Relaxed structures from a DFT study of an O vacancy near the interface of amorphous SiO2 on amorphous InGaZnO4

They can include metastable forms and reference structures, such as a clean host or a free molecule. Learned potentials proposed many of the starting structures, and made any amorphous part.

A reaction's end (Ga20H2In20O149Si35Zn20, charge +2), relaxed in r2SCAN:
246
Lattice="11 0 0 0 11 0 0 0 26.3236" pbc="T T T"
Si 9.319 10.08 0.139
O 4.757 10.279 0.077
O 7.629 9.972 0.232
O 6.735 1.888 0.376
O 9.791 0.548 0.458
O 1.567 7.475 0.511
Zn 8.857 2.144 0.553
O 4.664 3.741 0.551
Zn 0.467 5.789 0.577
Ga 6.277 0.164 0.735
O 2.173 2.501 0.731
O 2.102 10.415 0.81
In 5.423 5.787 0.908
O 9.561 6.02 0.994
O 6.648 7.464 1.16
O 10.014 9.04 1.202
In 8.634 7.566 1.889
Ga 0.928 8.73 1.881
Zn 3.023 3.878 1.956
O 9.088 3.221 2.146
In 1.891 0.998 2.187
O 1.083 4.731 2.188
O 6.037 10.81 2.505
O 4.317 5.406 2.667
Zn 4.603 9.393 2.682
Ga 10.717 3.609 2.849
O 2.724 8.463 2.827
O 10.986 7.479 3.082
O 0.734 10.259 3.138
O 6.026 2.85 3.182
O 3.494 10.943 3.346
O 0.5 2.039 3.383
Zn 7.875 2.461 3.383
O 3.17 2.558 3.445
Zn 3.68 6.995 3.725
O 8.163 8.553 3.668
Ga 5.563 4.521 3.779
Zn 7.401 10.292 3.845
O 7.027 5.639 3.885
Zn 0.827 5.908 3.867
In 5.024 1.222 4.001
Ga 2.238 9.832 4.146
O 8.552 0.839 4.21
O 5.143 8.238 4.26
O 10.38 4.52 4.496
In 10.63 0.612 4.655
Zn 6.841 7.414 4.841
In 9.963 8.166 4.767
O 2.428 6.14 4.926
Ga 2.524 2.214 5.141
In 8.426 4.94 5.315
O 6.181 10.921 5.294
O 1.723 0.575 5.431
O 4.787 4.613 5.455
O 7.284 3.192 5.631
O 2.639 9.011 5.706
O 10.554 9.836 5.746
O 8.586 6.951 5.848
O 4.228 1.896 5.913
Zn 5.035 9.321 5.953
O 0.182 6.985 6.093
In 7.867 1.228 6.319
O 10.049 1.86 6.323
O 1.853 3.553 6.304
Zn 10.839 3.644 6.316
Ga 3.162 4.988 6.268
Ga 1.887 7.515 6.481
Ga 5.654 3.538 6.73
O 6.221 7.972 6.961
O 9.408 4.773 7.29
In 1.989 10.482 7.254
O 3.011 6.391 7.436
Ga 9.985 6.625 7.487
O 4.237 10.168 7.544
O 8.174 10.546 7.514
Ga 4.508 0.991 7.611
O 6.129 1.876 7.629
Zn 10.034 9.819 7.6
O 6.533 4.894 7.787
O 3.979 3.898 7.877
Ga 7.526 8.86 7.89
O 1.537 8.607 8.152
O 2.746 1.264 8.268
Zn 10.311 1.64 8.318
Zn 5.681 6.636 8.348
O 9.21 8.126 8.287
Ga 2.338 3.06 8.365
O 0.292 10.988 8.474
O 8.461 2.244 8.564
Ga 7.996 4.055 8.583
O 0.51 3.222 8.757
O 0.342 6.148 8.774
Ga 6.803 1.53 9.443
In 2.268 6.962 9.369
O 4.349 7.655 9.464
O 5.048 0.716 9.65
O 6.848 9.147 9.608
Zn 4.802 4.135 9.738
Ga 10.79 4.671 9.675
In 4.756 9.635 9.678
Zn 0.846 9.607 9.921
O 8.953 4.851 9.965
O 6.532 3.293 10.101
O 3.046 3.08 10.213
O 6.344 6.211 10.431
O 3.524 5.58 10.545
O 2.744 10.099 10.594
In 3.082 1.114 10.678
In 8.325 9.746 10.891
O 10.303 10.365 10.927
O 7.608 0.788 10.972
O 1.361 8 11.07
Ga 7.972 5.87 11.193
Ga 4.796 6.807 11.231
O 0.575 4.964 11.323
Zn 2.446 4.304 11.563
O 9.788 2.542 11.705
O 9.053 7.256 11.709
Ga 10.574 0.901 11.896
In 7.707 2.707 11.909
O 4.781 8.565 11.998
O 1.275 1.627 12.174
In 0.154 6.878 12.351
O 3.853 0.65 12.562
O 7.606 4.702 12.588
In 2.722 8.982 12.589
Zn 10.898 3.757 12.729
O 7.621 9.476 12.834
O 5.718 2.594 12.973
O 4.498 5.863 13.047
O 2.146 7.028 13.425
O 9.994 0.114 13.545
O 2.357 4.33 13.472
Zn 8.548 7.892 13.522
Ga 5.774 9.174 13.516
Si 4.963 1.274 13.599
O 10.339 5.394 13.693
O 10.46 8.417 13.727
O 6.024 0.076 13.84
Zn 7.961 0.18 13.782
In 5.908 4.494 13.768
O 1.422 10.207 13.849
Si 3.042 5.752 13.893
In 2.206 1.247 13.99
O 8.19 2.086 14.127
Si 10.857 9.886 14.228
H 10.694 2.705 14.285
O 6.637 7.684 14.335
O 4.082 9.233 14.492
O 4.028 1.681 14.845
Si 9.384 2.574 15.069
Si 9.81 5.47 15.215
O 8.673 6.645 15.356
O 6.399 5.249 15.532
O 3.446 5.765 15.467
O 9.142 4.051 15.643
Si 7.018 6.713 15.593
O 10.428 10.028 15.801
O 1.621 1.746 16.056
Si 4.074 9.61 16.079
O 0.065 5.743 16.165
O 9.854 1.559 16.259
H 0.671 1.856 16.26
O 5.421 10.436 16.377
O 2.766 10.479 16.51
O 7.926 10.844 16.461
Si 9.522 0.003 16.72
O 4.38 3.727 16.849
Si 3.615 5.144 16.959
O 6.652 7.402 16.995
O 4.158 8.341 17.055
Si 6.518 0.177 17.259
Si 2.404 0.854 17.275
O 6.223 1.774 17.259
O 2.127 4.94 17.589
Si 0.619 5.534 17.66
Si 4.919 2.573 17.832
O 3.692 1.509 17.949
Si 5.27 7.473 17.858
O 4.529 6.042 17.96
O 0.611 7.01 18.314
O 9.872 10.754 18.258
O 1.263 0.744 18.383
O 10.64 4.53 18.477
O 6.53 10.617 18.773
Si 10.858 0.66 19.184
O 10.095 2.076 19.28
O 5.327 3.171 19.277
O 5.767 8.12 19.26
O 2.639 8.113 19.619
Si 10.371 3.589 19.771
Si 1.2 7.381 19.762
Si 5.906 9.625 19.898
O 4.372 9.987 20.294
O 3.144 3.978 20.422
O 0.211 8.39 20.545
O 0.147 0.017 20.612
Si 4.735 3.867 20.609
O 1.389 6.007 20.574
O 0.692 3.492 20.675
O 9.151 4.141 20.694
O 5.261 5.388 20.821
Si 3.37 8.855 20.87
Si 1.81 4.549 21.103
O 6.752 9.74 21.253
Si 0.627 9.7 21.418
O 2.222 9.637 21.698
O 4.095 7.693 21.75
O 5.06 2.988 21.921
Si 5.033 6.407 22.062
Si 8.866 3.968 22.286
O 6.504 6.936 22.416
O 7.603 3.006 22.52
O 1.944 4.68 22.695
O 6.124 0.818 22.849
O 10.908 9.719 22.838
Si 6.809 10.353 22.777
O 8.918 8.016 22.859
Si 6.159 2.418 22.959
O 10.214 3.433 22.99
O 8.558 5.394 23.047
O 8.399 10.589 23.061
Si 7.864 6.868 23.24
O 4.388 5.544 23.301
Si 9.458 9.438 23.448
Si 2.946 5.042 23.896
O 6.154 9.365 23.851
O 5.791 2.89 24.473
Si 10.603 3.431 24.569
O 2.386 6.332 24.714
O 0.763 2.336 24.82
O 2.998 3.682 24.791
O 7.579 6.912 24.845
O 9.655 9.39 25.038
O 3.013 0.909 25.137
O 2.848 9.073 25.07
O 10.931 4.917 25.179
O 9.154 3.158 25.293
Si 2.269 2.357 25.433
In 8.728 5.254 25.627
Si 2.769 7.561 25.701
In 6.201 8.451 25.652
Si 3.16 10.457 25.898
Si 5.961 3.206 26.054
O 4.323 7.27 26.181
O 6.897 4.537 26.295

A reaction's end (Ga20H2In20O149Si35Zn20, charge +2), relaxed in r2SCAN:
246
Lattice="11 0 0 0 11 0 0 0 26.3236" pbc="T T T"
Si 9.33 10.091 0.127
O 4.743 10.269 0.111
O 7.638 9.974 0.209
O 6.734 1.889 0.393
O 9.789 0.552 0.494
O 1.581 7.46 0.507
Zn 8.85 2.147 0.584
O 4.664 3.745 0.568
Zn 0.478 5.781 0.565
Ga 6.281 0.159 0.727
O 2.168 2.493 0.731
O 2.075 10.395 0.809
In 5.434 5.789 0.911
O 9.574 6.008 1
O 6.67 7.46 1.158
O 10.026 9.034 1.175
Zn 3.027 3.88 1.948
In 8.657 7.567 1.887
Ga 0.941 8.746 1.856
In 1.879 1.001 2.181
O 9.085 3.236 2.165
O 1.091 4.74 2.191
O 6.046 10.819 2.5
O 4.32 5.425 2.665
Zn 4.603 9.408 2.658
O 2.721 8.474 2.821
Ga 10.716 3.632 2.856
O 10.988 7.498 3.07
O 0.728 10.268 3.141
O 6.026 2.87 3.179
O 3.492 10.955 3.325
O 0.507 2.064 3.387
Zn 7.873 2.489 3.412
O 3.171 2.568 3.436
Zn 3.687 7.011 3.719
O 8.174 8.565 3.662
Ga 5.566 4.541 3.774
Zn 7.404 10.304 3.838
O 7.025 5.664 3.903
Zn 0.838 5.933 3.853
In 5.021 1.236 3.986
Ga 2.244 9.843 4.138
O 8.558 0.85 4.21
O 5.142 8.262 4.245
O 10.376 4.556 4.499
In 10.637 0.626 4.643
Zn 6.843 7.446 4.838
In 9.979 8.198 4.755
O 2.432 6.164 4.927
Ga 2.515 2.23 5.127
In 8.418 4.974 5.34
O 6.181 10.938 5.279
O 1.727 0.584 5.422
O 4.774 4.615 5.441
O 7.299 3.205 5.61
O 2.643 9.034 5.705
O 10.536 9.866 5.76
O 4.214 1.905 5.898
O 8.609 6.985 5.859
Zn 5.033 9.352 5.937
O 0.197 7.03 6.091
In 7.892 1.247 6.306
O 10.084 1.883 6.305
O 1.855 3.568 6.303
Zn 10.843 3.674 6.294
Ga 3.159 5.001 6.261
Ga 1.904 7.536 6.486
Ga 5.657 3.552 6.71
O 6.222 7.999 6.934
O 9.43 4.813 7.318
In 1.973 10.504 7.251
O 3.014 6.399 7.443
Ga 9.98 6.683 7.466
O 4.239 10.178 7.545
O 8.147 10.579 7.537
Ga 4.486 1.001 7.591
O 6.117 1.865 7.578
Zn 10.013 9.86 7.612
O 6.565 4.958 7.683
O 3.995 3.912 7.871
Ga 7.51 8.881 7.892
O 1.565 8.637 8.169
O 2.738 1.274 8.264
Zn 10.335 1.671 8.303
Zn 5.651 6.646 8.297
O 9.202 8.165 8.3
Ga 2.355 3.068 8.367
O 0.284 0.003 8.494
O 8.48 2.27 8.476
Ga 7.976 4.077 8.552
O 0.534 3.252 8.78
O 0.329 6.214 8.773
Ga 6.806 1.503 9.343
In 2.278 6.998 9.379
O 4.372 7.657 9.456
Ga 10.778 4.724 9.626
O 6.854 9.15 9.617
O 5.046 0.733 9.666
Zn 4.809 4.151 9.734
In 4.758 9.644 9.676
O 6.573 3.331 9.901
O 8.947 4.741 10.034
Zn 0.884 9.633 9.953
O 3.085 3.087 10.217
O 6.343 6.176 10.434
O 3.515 5.598 10.544
O 2.784 10.132 10.652
O 7.71 0.813 10.809
In 3.096 1.137 10.757
In 8.381 9.8 10.837
O 10.383 10.369 11.017
O 1.382 8.008 11.094
Ga 7.958 5.861 11.232
Ga 4.808 6.789 11.245
O 0.552 5.009 11.303
Zn 2.39 4.339 11.494
In 7.821 2.797 11.627
O 9.079 7.219 11.716
O 9.803 2.417 11.948
O 4.754 8.532 12.006
Ga 10.743 0.831 12.082
O 1.343 1.769 12.227
O 5.914 2.475 12.441
In 0.154 6.914 12.391
Zn 10.796 3.825 12.64
O 7.609 4.656 12.596
O 3.788 0.827 12.744
In 2.702 8.992 12.662
O 7.596 9.489 12.753
O 4.525 5.724 13.052
Si 5.168 1.396 13.4
O 2.166 6.922 13.409
O 2.379 4.238 13.459
Zn 8.515 7.917 13.492
Ga 5.775 9.161 13.491
O 9.948 0.083 13.634
Zn 7.978 0.182 13.727
O 10.36 5.335 13.738
O 6.029 0.093 13.79
In 5.868 4.204 13.769
O 10.392 8.366 13.816
O 1.349 10.131 13.753
Si 3.093 5.688 13.902
In 2.514 2.106 13.991
O 8.007 2.078 14.341
O 6.661 7.67 14.288
Si 10.86 9.847 14.282
H 10.786 2.57 14.445
O 4.622 2.45 14.531
O 4.106 9.199 14.476
H 0.214 2.42 15.076
Si 9.808 5.459 15.249
O 6.405 5.179 15.433
O 8.653 6.595 15.369
Si 8.946 2.519 15.499
O 3.422 5.677 15.483
Si 6.989 6.649 15.53
O 9.145 4.045 15.762
O 1.841 1.929 15.876
O 10.439 10.022 15.863
Si 4.042 9.642 16.052
O 0.062 5.714 16.193
O 5.378 10.507 16.32
O 2.733 10.514 16.404
O 9.632 1.514 16.495
O 7.897 10.677 16.57
Si 9.489 10.886 16.833
O 4.401 3.733 16.945
O 6.593 7.347 16.924
Si 3.597 5.121 17.006
Si 2.377 0.964 17.067
O 4.149 8.395 17.06
Si 6.482 0.146 17.276
O 6.273 1.768 17.274
O 2.111 4.926 17.633
Si 0.598 5.496 17.697
Si 5.248 7.484 17.83
O 3.713 1.447 17.863
Si 4.923 2.522 17.861
O 4.481 6.074 17.971
O 1.205 0.863 18.161
O 0.555 6.974 18.346
O 9.903 10.662 18.358
O 10.623 4.478 18.496
O 6.416 10.625 18.796
Si 10.942 0.66 19.135
O 5.779 8.106 19.232
O 10.095 2.021 19.345
O 5.311 3.065 19.334
O 2.601 8.053 19.647
Si 10.378 3.539 19.801
Si 1.141 7.363 19.79
Si 5.86 9.594 19.914
O 4.33 9.911 20.343
O 3.155 4.061 20.411
O 0.423 0.035 20.524
O 0.172 8.409 20.546
Si 4.73 3.828 20.632
O 1.294 6 20.63
O 0.711 3.464 20.692
O 9.151 4.105 20.71
O 5.357 5.309 20.854
Si 3.352 8.758 20.907
Si 1.801 4.554 21.116
O 6.726 9.719 21.259
Si 0.664 9.705 21.404
O 4.109 7.586 21.737
O 2.221 9.491 21.797
O 4.982 2.951 21.963
Si 5.081 6.34 22.075
Si 8.846 3.948 22.297
O 6.529 6.926 22.436
O 7.548 3.027 22.529
O 1.964 4.657 22.707
O 6.088 0.805 22.849
O 10.857 9.835 22.769
Si 6.765 10.338 22.78
O 8.943 8.027 22.864
Si 6.117 2.403 22.974
O 10.184 3.388 23.004
O 8.585 5.39 23.053
O 8.346 10.589 23.079
Si 7.901 6.867 23.244
O 4.427 5.492 23.321
Si 9.451 9.473 23.429
Si 2.972 5.013 23.902
O 6.103 9.354 23.856
O 5.767 2.858 24.496
Si 10.596 3.408 24.576
O 2.415 6.309 24.715
O 0.76 2.316 24.822
O 3.005 3.656 24.802
O 7.619 6.919 24.852
O 9.693 9.441 25.015
O 3.007 0.889 25.148
O 2.853 9.058 25.073
O 10.934 4.898 25.174
O 9.154 3.146 25.317
Si 2.265 2.338 25.434
In 8.736 5.244 25.634
In 6.217 8.439 25.649
Si 2.784 7.545 25.699
Si 3.152 10.438 25.907
Si 5.955 3.2 26.066
O 4.339 7.267 26.184
O 6.892 4.536 26.282

A reaction's end (Ga20H2In20O149Si35Zn20, charge +2), relaxed in r2SCAN:
246
Lattice="11 0 0 0 11 0 0 0 26.3236" pbc="T T T"
Si 9.33 10.095 0.126
O 4.754 10.283 0.086
O 7.638 9.976 0.21
O 6.734 1.895 0.402
O 9.786 0.557 0.491
O 1.571 7.473 0.515
Zn 8.85 2.154 0.586
O 4.659 3.747 0.571
Zn 0.465 5.789 0.571
Ga 6.284 0.163 0.733
O 2.167 2.505 0.734
O 2.095 10.411 0.819
In 5.422 5.797 0.906
O 9.559 6.023 0.995
O 6.648 7.476 1.162
O 10.023 9.039 1.179
In 8.639 7.578 1.882
Ga 0.936 8.742 1.871
Zn 3.026 3.882 1.956
In 1.894 1.007 2.189
O 9.083 3.232 2.176
O 1.085 4.741 2.192
O 6.049 10.807 2.504
O 4.323 5.421 2.671
Zn 4.616 9.396 2.682
O 2.736 8.469 2.829
Ga 10.717 3.624 2.859
O 10.995 7.498 3.085
O 0.738 10.262 3.149
O 6.028 2.858 3.184
O 3.502 10.951 3.342
O 0.508 2.054 3.388
Zn 7.878 2.484 3.431
O 3.172 2.564 3.448
Zn 3.692 7.003 3.731
O 8.177 8.558 3.669
Ga 5.568 4.53 3.776
Zn 7.413 10.299 3.842
O 7.029 5.649 3.913
Zn 0.837 5.926 3.859
In 5.031 1.228 4.001
Ga 2.254 9.835 4.144
O 8.565 0.841 4.223
O 5.15 8.247 4.272
O 10.38 4.546 4.503
In 10.645 0.614 4.647
Zn 6.855 7.431 4.848
In 9.978 8.185 4.773
O 2.433 6.151 4.934
Ga 2.526 2.22 5.144
O 6.193 10.927 5.29
O 1.73 0.578 5.439
O 4.78 4.596 5.447
In 8.421 4.956 5.352
O 7.305 3.181 5.614
O 2.636 9.029 5.714
O 10.521 9.862 5.778
O 4.224 1.892 5.917
O 8.606 6.97 5.865
Zn 5.061 9.34 5.96
O 0.201 7.015 6.104
In 7.902 1.225 6.325
O 10.098 1.867 6.313
O 1.865 3.559 6.318
Zn 10.852 3.664 6.293
Ga 3.169 4.989 6.269
Ga 1.913 7.521 6.483
Ga 5.663 3.529 6.718
O 6.232 7.991 6.978
O 9.441 4.788 7.312
In 1.977 10.491 7.264
O 3.054 6.405 7.435
Ga 9.995 6.65 7.485
Ga 4.501 0.982 7.612
O 6.128 1.849 7.598
Zn 10.006 9.854 7.632
O 4.243 10.16 7.558
O 8.131 10.563 7.586
O 6.565 4.93 7.7
O 4.006 3.909 7.891
Ga 7.526 8.849 7.952
O 1.567 8.62 8.174
O 2.751 1.259 8.284
Zn 10.353 1.668 8.303
Zn 5.617 6.614 8.284
O 9.227 8.14 8.31
Ga 2.377 3.06 8.391
O 8.496 2.25 8.477
O 0.287 10.987 8.532
Ga 7.974 4.055 8.582
O 0.555 3.224 8.809
O 0.354 6.164 8.778
Ga 6.847 1.47 9.356
In 2.282 6.969 9.372
O 4.371 7.634 9.478
O 5.069 0.701 9.678
Ga 10.774 4.687 9.651
O 6.869 9.084 9.687
In 4.775 9.616 9.683
Zn 4.851 4.137 9.766
O 6.613 3.287 9.939
Zn 0.886 9.594 9.949
O 8.944 4.822 9.994
O 3.121 3.072 10.234
O 6.291 6.08 10.454
O 3.476 5.587 10.561
O 2.795 10.102 10.665
O 7.716 0.75 10.83
In 3.118 1.114 10.754
In 8.347 9.731 10.967
O 1.367 7.987 11.084
O 10.37 10.304 11.065
Ga 7.927 5.825 11.241
O 0.52 4.968 11.337
Ga 4.788 6.755 11.264
Zn 2.362 4.306 11.493
O 9.835 2.479 11.688
In 7.794 2.697 11.735
O 8.985 7.257 11.72
Ga 10.742 0.906 11.828
O 4.79 8.514 12.019
O 1.335 1.747 12.184
In 0.126 6.884 12.345
O 5.846 2.466 12.448
O 7.608 4.616 12.612
In 2.729 8.936 12.642
Zn 10.747 3.795 12.721
O 3.708 0.842 12.768
O 7.675 9.56 12.966
O 4.501 5.696 13.057
Si 5.086 1.405 13.415
O 2.149 6.903 13.393
O 2.335 4.228 13.466
Ga 5.752 9.145 13.543
O 10.168 0.154 13.627
Zn 8.497 7.863 13.552
O 10.302 5.401 13.716
O 10.393 8.373 13.744
O 5.917 0.085 13.796
In 5.853 4.193 13.793
Si 3.067 5.671 13.904
O 1.466 10.021 13.862
Zn 7.833 0.18 14.034
In 2.442 2.126 14.015
H 10.451 0.861 14.236
O 8.142 2.065 14.17
H 10.582 2.712 14.303
O 6.604 7.623 14.272
Si 10.979 9.741 14.313
O 4.575 2.465 14.549
O 4.096 9.141 14.508
Si 9.299 2.599 15.151
Si 9.766 5.481 15.242
O 8.616 6.636 15.363
O 6.367 5.172 15.459
O 3.396 5.671 15.484
Si 6.947 6.64 15.541
O 9.082 4.075 15.7
O 10.407 9.985 15.82
O 1.798 1.88 15.882
Si 4.025 9.615 16.074
O 9.757 1.508 16.242
O 0.026 5.755 16.178
O 5.377 10.47 16.317
O 2.725 10.489 16.436
O 7.887 10.786 16.409
Si 9.492 10.969 16.734
O 6.566 7.356 16.927
O 4.352 3.718 16.955
Si 3.567 5.114 17.008
Si 2.351 0.945 17.077
O 4.127 8.385 17.101
Si 6.478 0.155 17.243
O 6.215 1.754 17.291
O 2.074 4.935 17.622
Si 0.571 5.533 17.68
O 3.671 1.44 17.892
Si 4.88 2.515 17.878
Si 5.229 7.467 17.851
O 4.463 6.056 17.976
O 1.179 0.821 18.175
O 0.572 7.015 18.32
O 9.816 10.749 18.276
O 10.578 4.55 18.497
O 6.513 10.557 18.736
Si 10.876 0.693 19.102
O 5.782 8.079 19.25
O 10.066 2.079 19.281
O 5.286 3.074 19.342
O 2.617 8.083 19.626
Si 10.339 3.585 19.78
Si 1.162 7.386 19.767
Si 5.898 9.586 19.886
O 4.366 9.944 20.285
O 3.122 4.026 20.421
O 0.275 0.051 20.509
O 0.186 8.421 20.528
Si 4.703 3.841 20.637
O 1.32 6.02 20.6
O 0.667 3.499 20.678
O 9.118 4.128 20.712
O 5.289 5.344 20.838
Si 3.361 8.821 20.87
Si 1.777 4.564 21.108
O 6.744 9.733 21.241
Si 0.64 9.737 21.373
O 4.098 7.657 21.737
O 2.221 9.601 21.711
O 4.984 2.981 21.973
Si 5.045 6.382 22.062
Si 8.835 3.964 22.301
O 6.511 6.93 22.42
O 7.547 3.034 22.542
O 1.932 4.679 22.701
O 6.093 0.814 22.832
O 10.871 9.811 22.767
Si 6.779 10.35 22.765
O 8.927 8.034 22.864
Si 6.114 2.412 22.976
O 10.178 3.409 23.005
O 8.567 5.402 23.065
O 8.361 10.601 23.065
Si 7.875 6.881 23.242
O 4.389 5.535 23.308
Si 9.455 9.476 23.424
O 6.121 9.361 23.839
Si 2.942 5.039 23.895
O 5.761 2.855 24.502
Si 10.589 3.423 24.578
O 2.385 6.331 24.715
O 0.754 2.333 24.825
O 2.99 3.682 24.798
O 7.59 6.931 24.849
O 9.692 9.446 25.012
O 3.004 0.908 25.147
O 2.844 9.075 25.075
O 10.925 4.913 25.176
O 9.148 3.157 25.32
Si 2.261 2.357 25.435
In 8.723 5.258 25.624
In 6.2 8.457 25.643
Si 2.769 7.56 25.7
Si 3.156 10.457 25.905
Si 5.952 3.204 26.07
O 4.325 7.274 26.178
O 6.884 4.543 26.282

A reaction's end (Ga20H2In20O149Si35Zn20, charge +2), relaxed in r2SCAN:
246
Lattice="11 0 0 0 11 0 0 0 26.3236" pbc="T T T"
Si 9.329 10.088 0.129
O 4.741 10.265 0.116
O 7.637 9.971 0.21
O 6.733 1.886 0.395
O 9.787 0.55 0.499
O 1.58 7.456 0.509
Zn 8.848 2.144 0.587
O 4.663 3.742 0.57
Zn 0.477 5.778 0.566
Ga 6.281 0.156 0.729
O 2.168 2.49 0.733
O 2.073 10.392 0.811
In 5.434 5.786 0.913
O 9.573 6.005 1.002
O 6.669 7.457 1.159
O 10.026 9.031 1.176
In 8.657 7.564 1.888
Ga 0.941 8.743 1.857
Zn 3.026 3.877 1.951
In 1.878 0.998 2.183
O 9.083 3.234 2.168
O 1.09 4.737 2.192
O 6.046 10.817 2.502
O 4.319 5.422 2.667
Zn 4.603 9.406 2.657
O 2.721 8.471 2.822
Ga 10.714 3.63 2.858
O 10.988 7.495 3.071
O 0.728 10.264 3.143
O 6.025 2.867 3.18
O 3.491 10.952 3.326
O 0.506 2.061 3.388
Zn 7.872 2.487 3.416
O 3.17 2.565 3.438
Zn 3.687 7.009 3.72
O 8.174 8.562 3.662
Ga 5.565 4.538 3.775
Zn 7.403 10.302 3.839
O 7.024 5.662 3.905
Zn 0.838 5.931 3.855
In 5.02 1.234 3.988
Ga 2.244 9.84 4.139
O 8.558 0.847 4.212
O 5.142 8.26 4.246
O 10.375 4.554 4.501
In 10.636 0.623 4.644
Zn 6.843 7.443 4.839
In 9.979 8.196 4.756
O 2.432 6.161 4.929
Ga 2.515 2.227 5.129
In 8.418 4.971 5.342
O 6.181 10.935 5.281
O 1.726 0.581 5.423
O 4.774 4.612 5.442
O 7.3 3.202 5.611
O 2.643 9.031 5.706
O 10.534 9.864 5.761
O 4.214 1.901 5.9
O 8.609 6.983 5.859
Zn 5.033 9.35 5.938
O 0.197 7.028 6.092
In 7.892 1.244 6.308
O 10.084 1.88 6.306
O 1.855 3.566 6.305
Zn 10.843 3.671 6.295
Ga 3.159 4.998 6.263
Ga 1.904 7.533 6.487
Ga 5.657 3.549 6.711
O 6.222 7.996 6.935
O 9.43 4.81 7.319
In 1.974 10.501 7.252
O 3.014 6.396 7.444
Ga 9.981 6.68 7.468
O 4.239 10.175 7.547
O 8.147 10.577 7.539
Ga 4.486 0.998 7.594
O 6.118 1.863 7.578
Zn 10.013 9.857 7.613
O 6.565 4.956 7.684
O 3.995 3.909 7.873
Ga 7.509 8.878 7.894
O 1.565 8.635 8.169
O 2.738 1.271 8.266
Zn 10.335 1.669 8.305
Zn 5.65 6.643 8.297
O 9.202 8.162 8.301
Ga 2.356 3.066 8.37
O 0.285 0 8.495
O 8.481 2.268 8.477
Ga 7.976 4.075 8.553
O 0.534 3.249 8.783
O 0.33 6.211 8.774
Ga 6.806 1.5 9.343
In 2.278 6.996 9.381
O 4.373 7.653 9.458
Ga 10.777 4.722 9.627
O 6.855 9.146 9.619
O 5.047 0.73 9.665
Zn 4.808 4.149 9.737
In 4.759 9.64 9.678
O 6.573 3.328 9.903
O 8.947 4.739 10.035
Zn 0.885 9.632 9.954
O 3.086 3.085 10.219
O 6.342 6.171 10.438
O 3.513 5.595 10.546
O 2.785 10.127 10.652
O 7.711 0.81 10.809
In 3.095 1.133 10.759
In 8.382 9.797 10.839
O 10.383 10.367 11.018
O 1.382 8.006 11.095
Ga 7.958 5.859 11.234
Ga 4.807 6.785 11.249
O 0.549 5.008 11.306
Zn 2.387 4.336 11.495
In 7.821 2.793 11.628
O 9.077 7.217 11.717
O 9.805 2.415 11.949
O 4.755 8.529 12.007
Ga 10.744 0.828 12.083
O 1.347 1.758 12.224
O 5.916 2.473 12.445
In 0.154 6.915 12.392
Zn 10.778 3.832 12.643
O 7.613 4.652 12.598
O 3.79 0.824 12.745
In 2.703 8.989 12.664
O 7.596 9.489 12.755
O 4.526 5.72 13.053
Si 5.169 1.393 13.403
O 2.166 6.919 13.41
O 2.377 4.235 13.461
Zn 8.514 7.916 13.493
Ga 5.776 9.159 13.493
O 9.949 0.081 13.635
Zn 7.98 0.181 13.73
O 10.356 5.338 13.742
O 6.03 0.092 13.795
In 5.87 4.201 13.771
O 10.39 8.364 13.818
O 1.349 10.127 13.756
Si 3.092 5.685 13.903
In 2.514 2.105 13.989
O 8.013 2.077 14.342
O 6.662 7.667 14.287
Si 10.86 9.845 14.285
H 10.781 2.568 14.45
O 4.621 2.448 14.533
O 4.107 9.197 14.478
H 0.211 2.412 15.079
Si 9.806 5.459 15.255
O 6.405 5.178 15.435
O 8.652 6.595 15.378
Si 8.952 2.517 15.5
O 3.42 5.675 15.484
Si 6.988 6.649 15.533
O 9.146 4.044 15.766
O 1.839 1.93 15.874
O 10.438 10.02 15.865
Si 4.041 9.641 16.054
O 0.063 5.712 16.196
O 5.379 10.502 16.324
O 2.733 10.516 16.402
O 9.633 1.511 16.5
O 7.897 10.675 16.574
Si 9.489 10.884 16.837
O 4.402 3.732 16.945
O 6.587 7.349 16.924
Si 3.596 5.119 17.007
Si 2.376 0.965 17.066
O 4.142 8.394 17.062
Si 6.481 0.144 17.279
O 6.272 1.766 17.276
O 2.111 4.923 17.634
Si 0.598 5.493 17.7
Si 5.243 7.484 17.831
O 3.711 1.447 17.864
Si 4.922 2.521 17.862
O 4.478 6.072 17.973
O 1.203 0.864 18.159
O 0.556 6.971 18.349
O 9.905 10.659 18.361
O 10.622 4.475 18.498
O 6.414 10.624 18.8
Si 10.944 0.659 19.136
O 5.775 8.106 19.233
O 10.094 2.018 19.347
O 5.311 3.064 19.335
O 2.601 8.049 19.652
Si 10.377 3.537 19.803
Si 1.141 7.361 19.793
Si 5.858 9.593 19.917
O 4.329 9.909 20.349
O 3.154 4.063 20.411
O 0.429 0.034 20.524
O 0.171 8.409 20.548
Si 4.729 3.827 20.633
O 1.29 5.998 20.634
O 0.711 3.462 20.694
O 9.151 4.103 20.713
O 5.357 5.308 20.857
Si 3.352 8.755 20.912
Si 1.8 4.552 21.118
O 6.725 9.714 21.262
Si 0.664 9.704 21.405
O 4.109 7.584 21.742
O 2.22 9.487 21.802
O 4.98 2.95 21.964
Si 5.082 6.338 22.079
Si 8.845 3.946 22.299
O 6.53 6.924 22.439
O 7.546 3.028 22.531
O 1.966 4.654 22.709
O 6.087 0.803 22.846
O 10.854 9.838 22.768
Si 6.763 10.335 22.782
O 8.944 8.026 22.866
Si 6.115 2.401 22.974
O 10.183 3.383 23.007
O 8.587 5.388 23.056
O 8.344 10.587 23.082
Si 7.902 6.866 23.247
O 4.428 5.489 23.325
Si 9.45 9.473 23.43
Si 2.973 5.01 23.904
O 6.099 9.354 23.859
O 5.765 2.854 24.497
Si 10.595 3.404 24.579
O 2.414 6.306 24.718
O 0.759 2.312 24.824
O 3.004 3.653 24.804
O 7.621 6.918 24.854
O 9.694 9.441 25.016
O 2.852 9.055 25.075
O 3.007 0.886 25.151
O 10.934 4.894 25.176
O 9.153 3.143 25.319
Si 2.264 2.335 25.436
In 8.735 5.241 25.635
In 6.217 8.435 25.65
Si 2.784 7.541 25.701
Si 3.151 10.435 25.91
Si 5.954 3.197 26.067
O 4.339 7.264 26.186
O 6.89 4.533 26.281
